Relaxed structures from a DFT study of one Pb atom on free-standing graphene with a six-atom hole (one ring)

They can include metastable forms and reference structures, such as a clean host or a free molecule. Learned potentials proposed many of the starting structures, and made any amorphous part.

A slab (C66Pb, net moment 2 μB), relaxed in r2SCAN+rVV10:
67
Lattice="14.7285 0 0 -7.3642 12.7552 0 0 0 14" pbc="T T F"
C 3.671 0.722 6.815
C 6.132 0.708 6.777
C 8.577 0.708 6.772
C 11.038 0.717 6.775
C 2.46 1.415 6.842
C 4.902 1.42 6.789
C 7.354 1.415 6.773
C 9.803 1.424 6.776
C 12.183 1.465 6.777
C 2.457 2.808 6.819
C 4.902 2.834 6.787
C 7.356 2.838 6.776
C 9.809 2.837 6.78
C 12.26 2.832 6.784
C -0.003 2.922 6.797
C -1.225 3.545 6.791
C 1.221 3.541 6.812
C 3.677 3.536 6.796
C 6.133 3.545 6.78
C 8.578 3.547 6.78
C 11.03 3.548 6.785
C -1.233 4.968 6.795
C 1.22 4.965 6.807
C 3.675 4.958 6.793
C 6.132 4.958 6.784
C 8.58 4.96 6.786
C 11.036 4.967 6.788
C -2.466 5.674 6.79
C -0.007 5.669 6.799
C 2.451 5.67 6.8
C 4.899 5.667 6.789
C 7.356 5.665 6.787
C 9.812 5.672 6.789
C -2.466 7.089 6.787
C -0.008 7.091 6.791
C 2.448 7.083 6.794
C 4.898 7.081 6.791
C 7.357 7.086 6.794
C 9.815 7.086 6.795
C -3.69 7.797 6.789
C -1.233 7.797 6.785
C 1.216 7.795 6.79
C 3.672 7.788 6.79
C 6.131 7.787 6.792
C 8.584 7.791 6.801
C -3.687 9.22 6.791
C -1.232 9.21 6.78
C 1.213 9.209 6.782
C 3.666 9.208 6.786
C 6.139 9.211 6.788
C 8.585 9.214 6.806
C 7.36 9.833 6.792
C -4.908 9.948 6.813
C -2.462 9.922 6.785
C -0.009 9.917 6.777
C 2.444 9.919 6.782
C 4.895 9.924 6.783
C -4.905 11.341 6.838
C -2.462 11.336 6.788
C -0.01 11.34 6.773
C 2.439 11.332 6.777
C 4.818 11.29 6.776
C -3.694 12.034 6.814
C -1.233 12.048 6.777
C 1.213 12.047 6.773
C 3.673 12.039 6.775
Pb 0.635 0 7.228

A slab (C66Pb, net moment 2 μB), relaxed in r2SCAN+rVV10:
67
Lattice="14.7285 0 0 -7.3642 12.7552 0 0 0 14" pbc="T T F"
C 3.689 0.717 6.763
C 6.149 0.708 6.778
C 8.595 0.708 6.799
C 11.056 0.722 6.841
C 4.924 1.424 6.772
C 7.372 1.415 6.788
C 9.824 1.42 6.815
C 2.544 1.466 6.76
C 2.467 2.832 6.771
C 4.918 2.837 6.779
C 7.371 2.839 6.792
C 9.824 2.834 6.811
C 12.27 2.808 6.837
C 0.002 2.922 6.796
C -1.223 3.541 6.82
C 1.223 3.545 6.784
C 3.697 3.548 6.779
C 6.149 3.547 6.789
C 8.594 3.546 6.802
C 11.049 3.536 6.817
C -1.222 4.964 6.816
C 1.231 4.969 6.793
C 3.69 4.967 6.79
C 6.147 4.96 6.799
C 8.595 4.958 6.805
C 11.052 4.959 6.812
C -2.453 5.67 6.814
C 0.005 5.669 6.803
C 2.464 5.675 6.793
C 4.914 5.673 6.8
C 7.37 5.665 6.806
C 9.828 5.667 6.809
C -2.45 7.083 6.806
C 0.006 7.091 6.8
C 2.463 7.089 6.798
C 4.911 7.086 6.811
C 7.369 7.087 6.813
C 9.828 7.081 6.807
C -3.674 7.789 6.803
C -1.218 7.796 6.8
C 1.23 7.797 6.797
C 3.687 7.797 6.805
C 6.142 7.791 6.82
C 8.595 7.787 6.809
C -3.668 9.208 6.792
C -1.216 9.209 6.792
C 1.23 9.21 6.797
C 3.685 9.22 6.813
C 6.141 9.215 6.826
C 8.587 9.211 6.8
C 7.365 9.834 6.807
C -4.898 9.924 6.787
C -2.447 9.919 6.787
C 0.006 9.917 6.791
C 2.46 9.922 6.806
C 4.905 9.948 6.836
C -4.821 11.29 6.771
C -2.441 11.332 6.777
C 0.008 11.34 6.788
C 2.46 11.336 6.812
C -3.676 12.039 6.768
C -1.215 12.048 6.779
C 1.23 12.048 6.798
C 3.691 12.034 6.841
C 12.267 1.415 6.864
C 4.902 11.34 6.863
Pb 14.094 -0.001 7.24

A slab (C66), relaxed in r2SCAN+rVV10:
66
Lattice="14.7285 0 0 -7.3642 12.7552 0 0 0 14" pbc="T T F"
C 3.673 0.714 6.972
C 6.131 0.708 6.996
C 8.576 0.708 7.02
C 11.036 0.714 7.034
C 4.906 1.423 6.984
C 7.354 1.416 7.009
C 9.802 1.423 7.027
C 2.522 1.463 6.97
C 12.186 1.462 7.031
C 2.449 2.833 6.981
C 4.902 2.836 6.989
C 7.354 2.838 7.007
C 9.806 2.836 7.02
C 12.259 2.833 7.021
C -0.01 2.924 6.999
C -1.234 3.547 7.009
C 1.213 3.547 6.99
C 3.68 3.547 6.987
C 6.132 3.546 6.998
C 8.576 3.546 7.012
C 11.028 3.546 7.018
C -1.236 4.969 7.006
C 1.216 4.97 6.997
C 3.674 4.965 6.995
C 6.13 4.959 7
C 8.578 4.959 7.005
C 11.034 4.965 7.008
C -2.468 5.673 7.005
C -0.01 5.672 7.002
C 2.447 5.673 6.999
C 4.898 5.67 7
C 7.354 5.663 7.001
C 9.809 5.669 7.003
C -2.466 7.086 6.998
C -0.01 7.092 7.004
C 2.445 7.086 7.007
C 4.896 7.082 7.005
C 7.354 7.083 6.997
C 9.812 7.082 6.993
C -3.691 7.79 6.991
C -1.235 7.797 7
C 1.214 7.797 7.009
C 3.67 7.791 7.011
C 6.128 7.786 7.003
C 8.58 7.786 6.991
C -3.684 9.209 6.982
C -1.233 9.209 6.998
C 1.212 9.21 7.014
C 3.663 9.209 7.019
C 6.131 9.209 7.006
C 8.577 9.209 6.984
C 7.354 9.831 6.994
C -4.915 9.923 6.975
C -2.463 9.92 6.987
C -0.011 9.917 7.008
C 2.442 9.919 7.022
C 4.894 9.923 7.02
C -4.843 11.293 6.966
C -2.458 11.332 6.983
C -0.01 11.339 7.009
C 2.438 11.332 7.028
C 4.822 11.293 7.03
C -3.692 12.042 6.97
C -1.233 12.048 6.996
C 1.212 12.048 7.021
C 3.671 12.042 7.034
